Relaxed structures from a DFT study of Co substituting for Si at the coincidence interface of B20 CoSi(001) with O-terminated α-quartz SiO2(0001)

They can include metastable forms and reference structures, such as a clean host or a free molecule. Learned potentials proposed many of the starting structures, and made any amorphous part.

A slab (Co82O84Si115, net moment 21.2 μB), relaxed in r2SCAN with the first 53 atoms held:
281
Lattice="8.7644 0 0 -4.3822 17.5288 0 0 0 35.24" pbc="T T F"
Si 1.779 1.91 15.223
Si 1.935 6.838 15.227
Si 5.923 9.866 15.174
Si 1.665 12.05 15.224
Si -2.712 14.77 15.237
Si 5.79 0.029 15.268
Si 5.902 5.007 15.296
O 5.599 11.293 15.894
O 2.257 5.487 15.989
O 2.32 0.68 16.086
O -2.026 13.551 16.119
O 5.605 1.396 16.151
O 0.958 2.953 16.174
O -3.425 15.816 16.23
O 1.158 16.252 16.186
O 5.63 6.295 16.271
O 6.083 8.739 16.335
O 1.351 13.187 16.349
O 1.503 8 16.36
O 1.635 10.843 16.373
O 6.093 3.86 16.478
Si -2.283 12.115 17.011
Si 5.41 2.585 17.376
Si 5.689 7.503 17.513
Co 2.191 9.478 17.699
Si 1.246 11.928 17.727
Si 1.324 3.064 17.773
Si 1.353 16.142 17.834
Si -3.097 16.15 17.826
Co 2.169 0.791 17.932
Co 6.529 5.221 17.875
Co 2.159 5.287 17.875
Si 1.224 7.343 17.906
Co -2.199 9.685 18.043
Co 2.145 14.01 18.05
Co 6.538 0.801 18.093
Co -2.212 14.024 18.121
Si -0.047 0.686 18.599
Si -0.047 5.081 18.567
Si -0.059 9.455 18.641
Si 4.325 13.792 18.649
Co 3.506 2.916 18.703
Si 4.292 5.077 18.677
Si 4.324 9.534 18.676
Co -0.844 11.763 18.687
Si 4.316 0.619 18.761
Co 7.871 2.94 18.836
Co -0.959 7.318 18.767
Co 3.523 7.393 18.766
Si -0.055 13.936 18.759
Co 3.342 11.687 18.855
Co -0.933 16.084 18.909
Co 3.48 16.097 18.883
O 3.848 3.494 6.538
O -0.758 5.772 6.502
O 3.691 8.127 6.611
O -0.446 11.117 6.558
O -0.413 16.082 6.575
O 7.135 1.272 6.732
O 3.517 12.849 6.783
O 6.39 2.263 7.757
O 1.086 4.449 7.752
O 1.148 9.534 7.787
O 1.081 14.438 7.928
O 2.403 15.051 7.931
O 2.386 5.028 8.034
Si -0.184 5.533 7.992
Si 3.53 3.785 8.101
Si 3.531 8.799 8.071
O 2.455 10.096 8.082
Si -0.075 10.659 8.058
Si 3.465 13.755 8.115
Si -0.1 15.623 8.086
Si 7.646 1.364 8.268
O 4.852 14.469 8.532
O 0.295 2.001 8.617
O 4.864 9.469 8.677
O 0.429 6.812 8.758
O -1.315 9.948 8.801
O -1.337 14.916 8.839
O 2.89 2.533 8.91
O 4.755 4.418 8.939
O 7.412 4.907 8.921
O 0.465 11.814 9.045
O 0.447 16.805 9.046
O 3.002 7.64 9.071
O 7.36 0.177 9.31
O 2.981 12.826 9.348
Si 6.142 9.566 9.649
Si -2.715 14.6 9.602
Si 1.506 2.203 9.672
Si 6.115 4.527 9.796
Si 1.614 7.2 9.771
Si 1.656 12.227 10.04
Si 1.663 17.11 10.049
O 6.434 8.155 10.388
O -2.512 13.229 10.438
O 1.641 0.847 10.516
O 6.431 3.108 10.526
O 1.103 8.461 10.645
O 1.17 3.415 10.686
O -3.092 15.762 10.657
O 1.902 5.978 10.787
O 5.814 10.659 10.801
O 2.12 15.772 10.826
O 5.871 5.642 10.949
O 2.118 10.937 10.899
O 5.53 0.691 11.113
O 1.066 13.34 11.066
Si -2.836 12.093 11.519
Si -2.984 17.126 11.493
Si 1.472 4.679 11.627
Si 6.085 7.116 11.561
Si 1.506 9.65 11.634
Si 5.979 2.115 11.723
Si 1.544 14.667 11.845
O 4.732 7.598 12.31
O 4.552 12.43 12.309
O 0.102 4.943 12.45
O 0.128 10.05 12.371
O 4.408 17.281 12.363
O 4.731 2.75 12.513
O -1.694 17.081 12.462
O -1.657 12.01 12.643
O 0.273 15.275 12.62
O 7.237 1.895 12.722
O 2.691 4.416 12.65
O -1.485 7.055 12.67
O 2.618 9.186 12.703
O 2.719 14.29 12.894
Si 8.181 0.795 13.448
Si 3.839 8.402 13.372
Si -0.638 11.012 13.387
Si -0.65 16.327 13.415
Si 3.779 3.596 13.49
Si -0.538 6.011 13.468
Si 3.832 13.282 13.467
O 0.698 1.521 14.087
O 0.283 17.457 14.11
O 0.655 6.792 14.223
O 4.75 9.492 14.163
O 0.442 11.906 14.204
O 4.721 4.651 14.303
O 4.942 14.137 14.266
O -1.427 10.052 14.434
O 3.053 2.632 14.54
O 3.242 7.378 14.456
O 3.068 12.245 14.478
O -1.494 15.452 14.476
O 7.267 0.054 14.585
O 7.304 5.21 14.551
Co 1.253 2.034 20.024
Si 6.478 4.249 20.01
Si 2.147 4.277 20.019
Co 5.62 6.395 20.035
Si 2.133 8.647 20.031
Co 1.225 10.753 19.991
Co 5.621 2.051 20.086
Co 1.26 6.403 20.056
Si 6.486 8.627 20.071
Co 5.625 10.804 20.116
Si -2.287 12.986 20.094
Si 2.109 13.036 20.113
Co -3.167 15.177 20.125
Si -2.279 17.414 20.117
Si 2.132 17.415 20.125
Co 1.239 15.19 20.168
Si 3.477 2.074 20.886
Si 7.875 2.071 20.902
Co 4.373 4.194 20.949
Si -0.889 6.442 20.86
Si 3.49 6.446 20.878
Si -0.91 10.825 20.856
Si 3.486 10.82 20.91
Si 3.488 15.208 20.948
Co 0.023 4.188 20.967
Co 0.008 8.591 20.971
Co 4.386 8.579 20.979
Co 0.005 12.944 21.001
Co 4.363 12.951 21.033
Si -0.913 15.206 20.968
Co 0.011 17.353 21.041
Co 4.377 17.357 21.03
Co 2.177 5.112 22.222
Co 6.566 5.114 22.184
Co -2.213 9.509 22.233
Co 2.18 9.523 22.225
Co 2.165 0.757 22.254
Co 6.571 0.762 22.269
Si 1.309 2.881 22.304
Si 5.668 2.891 22.291
Si 1.309 7.247 22.265
Si 5.693 7.246 22.28
Si 1.294 11.634 22.302
Si 5.7 11.644 22.326
Co -2.215 13.873 22.263
Co 2.194 13.881 22.277
Si -3.091 16.023 22.344
Si 1.299 16.033 22.369
Si -0.074 5.082 23.088
Si 4.311 5.068 23.094
Co -0.94 7.313 23.131
Co 3.447 7.298 23.135
Si 4.325 9.444 23.121
Si -0.091 9.464 23.102
Si -0.07 13.846 23.127
Si -0.072 0.695 23.163
Si 4.272 0.69 23.172
Co 3.437 2.93 23.173
Co 7.792 2.952 23.156
Co -0.935 11.689 23.188
Co 3.42 11.702 23.186
Si 4.326 13.837 23.168
Co -0.966 16.101 23.184
Co 3.426 16.078 23.202
Co 5.6 2.011 24.414
Co 1.248 6.376 24.407
Co 5.638 6.374 24.416
Si 2.146 8.61 24.433
Co 1.264 10.742 24.418
Co 1.237 2.015 24.462
Si 2.12 4.235 24.506
Si 6.508 4.261 24.525
Si 6.519 8.62 24.505
Co 5.63 10.763 24.453
Co 1.293 15.131 24.47
Co -3.151 15.157 24.487
Si -2.246 13.002 24.571
Si 2.14 12.974 24.605
Si -2.288 17.374 24.613
Si 2.099 17.383 24.598
Si -0.924 15.144 25.209
Si 3.468 2.068 25.345
Si 7.874 2.106 25.298
Co -0.01 4.245 25.344
Co 4.37 4.22 25.341
Si 3.528 6.432 25.309
Si -0.877 6.465 25.313
Co 4.397 8.541 25.346
Co -0.009 8.609 25.303
Co -0.036 13.01 25.312
Si 3.515 10.829 25.351
Si -0.816 10.868 25.425
Co 4.4 12.936 25.399
Si 3.526 15.116 25.401
Co 4.308 17.382 25.36
Co -0.036 17.343 25.456
Co 2.249 9.432 26.511
Co 6.475 0.996 26.632
Co 2.172 5.168 26.605
Co 6.556 5.2 26.617
Si 1.302 7.304 26.591
Co -2.212 9.518 26.608
Co 2.136 0.785 26.706
Co 2.155 13.679 26.819
Co -2.196 13.911 26.774
Co 2.21 16.274 26.788
Si 1.246 2.953 26.892
Si 5.674 7.296 26.923
Co 1.129 11.408 26.923
Si 5.733 11.623 26.929
Si 5.621 3.072 27
Co 0.228 15.14 27.104
Co -3.916 16.016 27.319
Si -0.13 0.832 27.439
Co 7.828 2.995 27.445
Si -1.631 16.272 27.381
Si 4.362 0.888 27.502
Co 3.428 3.012 27.473
Si 4.322 5.153 27.524
Co 3.439 7.292 27.515
Co -0.823 7.354 27.527
Si 4.345 9.421 27.54
Si -0.153 9.563 27.525
Co 3.491 11.58 27.498
Si -0.115 5.064 27.603
Si -0.265 13.01 27.603
Si 4.431 13.65 27.64
Co 1.625 8.575 28.627
Si 2.838 15.168 28.607
Si 1.528 6.282 28.768

A slab (Co82O84Si115, net moment 20.3 μB), relaxed in r2SCAN with the first 53 atoms held:
281
Lattice="8.7644 0 0 -4.3822 17.5288 0 0 0 35.24" pbc="T T F"
Si 1.779 1.91 15.223
Si 1.935 6.838 15.227
Si 5.923 9.866 15.174
Si 1.665 12.05 15.224
Si -2.712 14.77 15.237
Si 5.79 0.029 15.268
Si 5.902 5.007 15.296
O 5.599 11.293 15.894
O 2.257 5.487 15.989
O 2.32 0.68 16.086
O -2.026 13.551 16.119
O 5.605 1.396 16.151
O 0.958 2.953 16.174
O -3.425 15.816 16.23
O 1.158 16.252 16.186
O 5.63 6.295 16.271
O 6.083 8.739 16.335
O 1.351 13.187 16.349
O 1.503 8 16.36
O 1.635 10.843 16.373
O 6.093 3.86 16.478
Si -2.283 12.115 17.011
Si 5.41 2.585 17.376
Si 5.689 7.503 17.513
Co 2.191 9.478 17.699
Si 1.246 11.928 17.727
Si 1.324 3.064 17.773
Si 1.353 16.142 17.834
Si -3.097 16.15 17.826
Co 2.169 0.791 17.932
Co 6.529 5.221 17.875
Co 2.159 5.287 17.875
Si 1.224 7.343 17.906
Co -2.199 9.685 18.043
Co 2.145 14.01 18.05
Co 6.538 0.801 18.093
Co -2.212 14.024 18.121
Si -0.047 0.686 18.599
Si -0.047 5.081 18.567
Si -0.059 9.455 18.641
Si 4.325 13.792 18.649
Co 3.506 2.916 18.703
Si 4.292 5.077 18.677
Si 4.324 9.534 18.676
Co -0.844 11.763 18.687
Si 4.316 0.619 18.761
Co 7.871 2.94 18.836
Co -0.959 7.318 18.767
Co 3.523 7.393 18.766
Si -0.055 13.936 18.759
Co 3.342 11.687 18.855
Co -0.933 16.084 18.909
Co 3.48 16.097 18.883
O 3.844 3.487 6.538
O -0.762 5.77 6.505
O 3.69 8.127 6.609
O -0.45 11.112 6.557
O -0.419 16.071 6.572
O 7.137 1.266 6.731
O 3.517 12.848 6.785
O 1.089 4.449 7.748
O 6.395 2.263 7.752
O 1.149 9.532 7.791
O 1.085 14.44 7.925
O 2.406 15.053 7.933
O 2.388 5.026 8.037
Si -0.183 5.531 7.993
Si 3.531 3.782 8.101
Si 3.532 8.798 8.07
O 2.456 10.096 8.079
Si -0.074 10.658 8.058
Si 3.467 13.756 8.115
Si -0.099 15.621 8.085
Si 7.648 1.363 8.267
O 4.854 14.471 8.533
O 0.299 1.999 8.614
O 4.867 9.467 8.675
O 0.431 6.812 8.756
O -1.313 9.951 8.806
O -1.333 14.916 8.845
O 2.893 2.531 8.914
O 4.759 4.416 8.934
O 7.416 4.906 8.924
O 0.469 11.817 9.039
O 0.449 16.806 9.041
O 3.004 7.64 9.073
O 7.361 0.179 9.312
O 2.985 12.825 9.347
Si 6.143 9.565 9.649
Si -2.713 14.599 9.604
Si 1.507 2.201 9.672
Si 6.116 4.526 9.795
Si 1.615 7.2 9.771
Si 1.658 12.228 10.037
Si 1.663 17.11 10.047
O 6.435 8.154 10.388
O -2.514 13.224 10.435
O 1.639 0.846 10.517
O 6.43 3.107 10.526
O 1.102 8.461 10.644
O 1.169 3.415 10.683
O -3.09 15.758 10.662
O 1.901 5.979 10.789
O 5.811 10.656 10.803
O 2.119 15.774 10.826
O 5.869 5.642 10.948
O 2.116 10.938 10.897
O 5.528 0.69 11.111
O 1.067 13.341 11.062
Si -2.837 12.09 11.519
Si -2.984 17.125 11.494
Si 1.473 4.677 11.626
Si 6.086 7.115 11.56
Si 1.506 9.65 11.633
Si 5.979 2.114 11.723
Si 1.544 14.667 11.844
O 4.733 7.598 12.311
O 4.553 12.429 12.311
O 0.129 10.049 12.372
O 4.409 17.278 12.366
O 4.732 2.748 12.515
O 0.103 4.94 12.451
O -1.692 17.082 12.462
O 2.692 4.413 12.648
O -1.656 12.009 12.642
O 0.273 15.272 12.62
O 7.237 1.893 12.72
O -1.485 7.052 12.669
O 2.62 9.186 12.7
O 2.72 14.289 12.892
Si 8.181 0.794 13.449
Si 3.839 8.402 13.371
Si -0.637 11.011 13.387
Si -0.65 16.326 13.415
Si 3.78 3.595 13.491
Si -0.538 6.009 13.468
Si 3.832 13.282 13.467
O 0.699 1.521 14.086
O 0.285 17.456 14.109
O 0.655 6.791 14.222
O 4.75 9.492 14.162
O 0.442 11.906 14.204
O 4.721 4.652 14.303
O 4.941 14.137 14.267
O -1.427 10.051 14.434
O 3.054 2.633 14.541
O 3.241 7.379 14.455
O 3.068 12.245 14.478
O -1.494 15.453 14.475
O 7.267 0.054 14.585
O 7.304 5.21 14.551
Co 1.252 2.033 20.022
Si 6.474 4.248 20.005
Si 2.146 4.277 20.015
Co 5.618 6.397 20.033
Si 2.135 8.65 20.028
Co 1.224 10.751 19.997
Co 5.62 2.049 20.085
Co 1.257 6.408 20.051
Si 6.481 8.629 20.07
Co 5.626 10.806 20.121
Si -2.285 12.989 20.1
Si 2.111 13.037 20.117
Co -3.166 15.179 20.123
Si -2.279 17.413 20.116
Si 2.131 17.413 20.126
Co 1.24 15.19 20.17
Si 3.477 2.074 20.883
Si 7.874 2.069 20.899
Co 4.372 4.195 20.945
Si -0.893 6.44 20.855
Si 3.489 6.447 20.874
Si -0.91 10.831 20.865
Si 3.488 10.825 20.916
Si 3.491 15.206 20.948
Co 0.021 4.187 20.958
Co 0.007 8.59 20.968
Co 4.381 8.584 20.98
Co 0.01 12.946 21.003
Co 4.365 12.949 21.041
Si -0.913 15.202 20.97
Co 0.01 17.351 21.045
Co 4.377 17.356 21.032
Co 2.176 5.111 22.213
Co 6.558 5.116 22.177
Co -2.209 9.502 22.23
Co 2.178 9.52 22.221
Co 2.167 0.758 22.252
Co 6.569 0.762 22.269
Si 1.307 2.88 22.296
Si 5.664 2.891 22.286
Si 1.307 7.245 22.256
Si 5.69 7.253 22.276
Si 1.293 11.634 22.318
Si 5.705 11.643 22.341
Co -2.21 13.876 22.276
Co 2.196 13.884 22.283
Si -3.09 16.02 22.343
Si 1.3 16.032 22.374
Co 7.786 2.952 23.143
Si -0.081 5.084 23.066
Si 4.308 5.074 23.089
Co -0.947 7.318 23.121
Co 3.451 7.301 23.123
Si 4.328 9.45 23.13
Si -0.092 9.465 23.109
Si -0.066 13.841 23.14
Si -0.074 0.696 23.163
Si 4.273 0.692 23.175
Co 3.441 2.927 23.166
Co -0.92 11.683 23.193
Co 3.413 11.7 23.195
Si 4.329 13.835 23.174
Co -0.969 16.105 23.19
Co 3.428 16.079 23.206
Co 5.601 2.018 24.413
Co 1.244 6.365 24.385
Co 5.627 6.388 24.415
Si 2.135 8.584 24.41
Co 1.272 10.722 24.438
Co 1.236 2.022 24.452
Si 2.12 4.23 24.474
Si 6.498 4.268 24.513
Si 6.522 8.628 24.52
Co 5.645 10.759 24.465
Co 1.3 15.133 24.476
Co -3.142 15.16 24.493
Si -2.228 12.996 24.574
Si 2.149 12.969 24.63
Si -2.288 17.385 24.619
Si 2.102 17.391 24.603
Si -0.914 15.152 25.211
Si 3.469 2.082 25.345
Si 7.869 2.114 25.293
Co -0.027 4.239 25.299
Co 4.375 4.233 25.337
Si -0.901 6.463 25.28
Si 3.525 6.456 25.321
Co -0.007 8.579 25.318
Co -0.015 13.016 25.341
Co 4.396 8.56 25.366
Si 3.524 10.826 25.366
Si -0.793 10.873 25.438
Co 4.417 12.963 25.386
Si 3.531 15.129 25.41
Co 4.303 17.399 25.364
Co -0.034 17.36 25.462
Co 2.16 5.123 26.547
Co 2.189 9.387 26.467
Co 6.476 1.02 26.643
Co 6.54 5.231 26.614
Si 1.29 7.17 26.59
Co -2.175 9.531 26.634
Co 2.132 0.806 26.708
Co 2.154 13.717 26.843
Co -2.179 13.927 26.773
Co 2.214 16.296 26.791
Si 1.239 2.971 26.895
Si 5.651 7.324 26.943
Si 5.748 11.646 26.897
Si 5.616 3.101 27.004
Co 1.175 11.438 26.986
Co 0.23 15.171 27.103
Co -3.906 16.049 27.328
Si -0.13 0.863 27.442
Co 7.83 3.047 27.448
Si -1.625 16.297 27.385
Si 4.36 0.908 27.507
Co 3.422 3.028 27.467
Si -0.059 5.125 27.477
Si 4.268 5.187 27.527
Co -0.794 7.351 27.541
Si 4.394 9.512 27.537
Si -0.071 9.574 27.525
Co 3.503 11.639 27.475
Co 3.353 7.387 27.553
Si -0.233 13.043 27.626
Si 4.446 13.691 27.617
Si 2.857 15.197 28.615
Co 2.331 9.892 28.687
Si 1.218 7.893 28.842

A slab (Co82O84Si115, net moment 22 μB), relaxed in r2SCAN with the first 53 atoms held:
281
Lattice="8.7644 0 0 -4.3822 17.5288 0 0 0 35.24" pbc="T T F"
Si 1.779 1.91 15.223
Si 1.935 6.838 15.227
Si 5.923 9.866 15.174
Si 1.665 12.05 15.224
Si -2.712 14.77 15.237
Si 5.79 0.029 15.268
Si 5.902 5.007 15.296
O 5.599 11.293 15.894
O 2.257 5.487 15.989
O 2.32 0.68 16.086
O -2.026 13.551 16.119
O 5.605 1.396 16.151
O 0.958 2.953 16.174
O -3.425 15.816 16.23
O 1.158 16.252 16.186
O 5.63 6.295 16.271
O 6.083 8.739 16.335
O 1.351 13.187 16.349
O 1.503 8 16.36
O 1.635 10.843 16.373
O 6.093 3.86 16.478
Si -2.283 12.115 17.011
Si 5.41 2.585 17.376
Si 5.689 7.503 17.513
Co 2.191 9.478 17.699
Si 1.246 11.928 17.727
Si 1.324 3.064 17.773
Si 1.353 16.142 17.834
Si -3.097 16.15 17.826
Co 2.169 0.791 17.932
Co 6.529 5.221 17.875
Co 2.159 5.287 17.875
Si 1.224 7.343 17.906
Co -2.199 9.685 18.043
Co 2.145 14.01 18.05
Co 6.538 0.801 18.093
Co -2.212 14.024 18.121
Si -0.047 0.686 18.599
Si -0.047 5.081 18.567
Si -0.059 9.455 18.641
Si 4.325 13.792 18.649
Co 3.506 2.916 18.703
Si 4.292 5.077 18.677
Si 4.324 9.534 18.676
Co -0.844 11.763 18.687
Si 4.316 0.619 18.761
Co 7.871 2.94 18.836
Co -0.959 7.318 18.767
Co 3.523 7.393 18.766
Si -0.055 13.936 18.759
Co 3.342 11.687 18.855
Co -0.933 16.084 18.909
Co 3.48 16.097 18.883
O 3.845 3.487 6.538
O -0.76 5.769 6.504
O 3.687 8.126 6.611
O -0.45 11.113 6.556
O -0.421 16.08 6.576
O 7.139 1.263 6.732
O 3.519 12.856 6.781
O 6.395 2.261 7.752
O 1.089 4.449 7.751
O 1.147 9.533 7.789
O 1.086 14.445 7.923
O 2.406 15.058 7.94
O 2.389 5.027 8.036
Si -0.182 5.532 7.992
Si 3.532 3.784 8.101
Si 3.53 8.799 8.071
O 2.455 10.096 8.081
Si -0.075 10.659 8.057
Si 3.467 13.759 8.114
Si -0.1 15.625 8.087
Si 7.649 1.362 8.268
O 4.854 14.473 8.536
O 0.299 2 8.614
O 4.866 9.468 8.675
O 0.431 6.813 8.756
O -1.314 9.952 8.806
O -1.333 14.918 8.846
O 2.893 2.533 8.914
O 4.759 4.418 8.934
O 7.416 4.906 8.924
O 0.467 11.818 9.039
O 0.449 16.808 9.044
O 3.003 7.641 9.075
O 7.363 0.18 9.314
O 2.984 12.824 9.344
Si 6.142 9.566 9.649
Si -2.712 14.599 9.605
Si 1.508 2.201 9.672
Si 6.117 4.527 9.796
Si 1.614 7.199 9.772
Si 1.658 12.228 10.035
Si 1.664 17.112 10.049
O 6.434 8.155 10.388
O -2.511 13.225 10.436
O 1.641 0.843 10.513
O 6.43 3.109 10.527
O 1.101 8.459 10.647
O 1.17 3.411 10.687
O -3.089 15.757 10.665
O 1.9 5.976 10.786
O 5.81 10.657 10.803
O 2.121 15.774 10.827
O 5.87 5.643 10.948
O 2.116 10.936 10.894
O 5.529 0.692 11.113
O 1.07 13.341 11.063
Si -2.838 12.091 11.519
Si -2.984 17.125 11.495
Si 1.472 4.676 11.626
Si 6.085 7.116 11.561
Si 1.506 9.65 11.633
Si 5.979 2.115 11.723
Si 1.543 14.668 11.844
O 4.733 7.597 12.312
O 4.55 12.434 12.308
O 0.102 4.942 12.45
O 0.129 10.051 12.371
O 4.407 17.282 12.363
O 4.731 2.75 12.514
O -1.695 17.085 12.466
O 2.691 4.416 12.649
O -1.659 12.008 12.644
O 0.269 15.275 12.615
O 7.236 1.895 12.723
O -1.485 7.054 12.669
O 2.619 9.187 12.701
O 2.716 14.291 12.896
Si 8.18 0.796 13.449
Si 3.839 8.403 13.371
Si -0.638 11.012 13.387
Si -0.651 16.327 13.415
Si 3.779 3.596 13.491
Si -0.538 6.01 13.468
Si 3.831 13.284 13.467
O 0.698 1.521 14.087
O 0.285 17.455 14.109
O 0.655 6.791 14.223
O 4.75 9.493 14.162
O 0.441 11.907 14.205
O 4.721 4.652 14.303
O 4.941 14.137 14.267
O -1.427 10.051 14.435
O 3.053 2.633 14.54
O 3.241 7.38 14.456
O 3.068 12.245 14.478
O -1.494 15.451 14.475
O 7.267 0.054 14.585
O 7.304 5.21 14.551
Co 1.253 2.034 20.025
Si 6.477 4.248 20.011
Si 2.145 4.28 20.018
Co 5.618 6.393 20.032
Si 2.134 8.647 20.032
Co 1.222 10.755 19.991
Co 5.622 2.051 20.087
Co 1.258 6.415 20.052
Si 6.481 8.623 20.065
Co 5.621 10.8 20.12
Si -2.293 12.979 20.085
Si 2.114 13.036 20.116
Co -3.167 15.172 20.131
Si -2.277 17.417 20.117
Si 2.133 17.416 20.125
Co 1.237 15.18 20.174
Si 3.477 2.075 20.886
Si 7.877 2.075 20.904
Co 4.372 4.193 20.95
Si -0.893 6.432 20.855
Si 3.488 6.446 20.875
Si -0.914 10.825 20.854
Si 3.486 10.822 20.915
Co 0.024 4.194 20.956
Co -0.003 8.587 20.976
Co 4.393 8.58 20.981
Co 0.008 12.932 21.02
Co 4.364 12.956 21.033
Si -0.911 15.215 20.968
Si 3.488 15.209 20.95
Co 0.011 17.355 21.041
Co 4.38 17.356 21.032
Co 2.177 5.118 22.224
Co 6.556 5.115 22.187
Co -2.194 9.513 22.236
Co 2.177 9.514 22.215
Co -2.204 13.867 22.245
Co 2.166 0.762 22.257
Co 6.569 0.758 22.264
Si 1.307 2.889 22.297
Si 5.668 2.89 22.297
Si 1.307 7.249 22.27
Si 5.687 7.241 22.276
Si 1.301 11.624 22.322
Si 5.694 11.643 22.325
Co 2.195 13.884 22.284
Si -3.091 16.024 22.347
Si 1.301 16.037 22.372
Co 7.795 2.951 23.148
Si -0.074 5.084 23.079
Si 4.311 5.068 23.093
Co -0.946 7.318 23.121
Co 3.444 7.298 23.131
Si 4.31 9.448 23.119
Si -0.077 9.458 23.126
Si -0.066 13.855 23.133
Si -0.08 0.698 23.161
Si 4.278 0.693 23.177
Co 3.438 2.929 23.182
Co -0.947 11.69 23.189
Co 3.425 11.706 23.194
Si 4.329 13.83 23.179
Co -0.965 16.105 23.182
Co 3.426 16.076 23.203
Co 1.246 2.014 24.444
Co 5.604 2.012 24.419
Co 1.241 6.385 24.414
Co 5.622 6.381 24.42
Co 1.292 10.71 24.427
Co 5.645 10.747 24.436
Si 2.122 4.257 24.486
Si 6.498 4.257 24.517
Si 2.154 8.593 24.477
Si 6.54 8.621 24.514
Co 1.308 15.142 24.476
Co -3.144 15.151 24.487
Si -2.236 12.992 24.579
Si 2.146 12.964 24.632
Si -2.286 17.369 24.602
Si 2.106 17.398 24.606
Si -0.918 15.155 25.205
Si 7.859 2.115 25.293
Co -0.018 4.252 25.329
Si -0.887 6.462 25.277
Si 3.502 6.454 25.308
Co 0.022 8.596 25.33
Co 4.4 8.568 25.321
Co -0.043 13.038 25.293
Si 3.483 2.072 25.357
Co 4.363 4.221 25.356
Si 3.518 10.812 25.373
Co 4.425 12.924 25.412
Si 3.542 15.129 25.402
Co 4.298 17.388 25.357
Si -0.72 10.842 25.538
Co -0.021 17.346 25.479
Co 2.138 5.179 26.59
Co 6.535 5.184 26.605
Co 2.249 9.418 26.606
Co -2.185 9.51 26.593
Co 2.154 0.737 26.691
Co 6.487 1.036 26.667
Si 1.266 2.841 26.653
Co 1.237 11.574 26.77
Co 2.229 13.762 26.814
Co -2.181 13.919 26.77
Co 2.219 16.301 26.795
Si 1.27 7.311 26.857
Si 5.655 7.306 26.906
Si 5.784 11.616 26.944
Si 5.632 3.098 27.02
Co 0.242 15.104 27.098
Co -3.887 16.008 27.325
Co -0.926 7.4 27.37
Si -1.604 16.246 27.396
Si -0.133 0.788 27.454
Si 4.357 0.939 27.515
Co 7.941 3.037 27.519
Co 3.362 3.053 27.51
Si 4.3 5.178 27.525
Si -0.088 5.254 27.513
Co 3.484 7.34 27.461
Si 4.414 9.454 27.531
Co 3.547 11.588 27.519
Co 0.032 9.585 27.62
Si -0.279 12.96 27.589
Si 4.469 13.641 27.649
Si 2.892 15.211 28.605
Si 1.515 3.943 28.73
Si 1.967 10.522 28.691
